Relaxed point defects in Dy3Ni6Ga2 (Im-3m)

Each is one defect in a periodic cell, named by the atoms that it adds and removes. Nearby atoms may have rearranged, and its site needn't be the most stable one. Unless it was free, the lattice is the bulk crystal's, which may come from another functional.

One interstitial H atom (Dy6Ga4HNi12), relaxed in r2SCAN with the lattice free:
23
Lattice="4.3968 4.3968 -4.3968 4.3968 4.3968 4.3968 4.3968 -4.3968 4.3968" pbc="T T T"
Ga 6.551 6.55 -2.162
Dy 4.353 4.352 -1.802
Ni 7.321 4.352 -1.392
Dy 8.749 2.513 0.036
Ni 2.924 2.924 0.036
Ni 5.781 2.924 0.036
Ni 5.781 5.78 0.036
Dy 8.749 6.191 0.036
H 8.749 8.749 0.036
Ni 4.353 1.384 1.465
Ni 7.321 4.352 1.465
Ni 10.178 4.352 1.465
Dy 4.353 4.352 1.875
Ga 6.551 2.154 2.235
Ga 6.551 6.55 2.235
Ga 10.948 6.55 2.235
Ni 5.781 -0.045 3.005
Ni 8.749 2.924 3.005
Ni 8.749 5.78 3.005
Ni 7.321 1.384 4.433
Dy 6.911 4.352 4.433
Dy 10.588 4.352 4.433
Ni 8.749 2.924 5.861
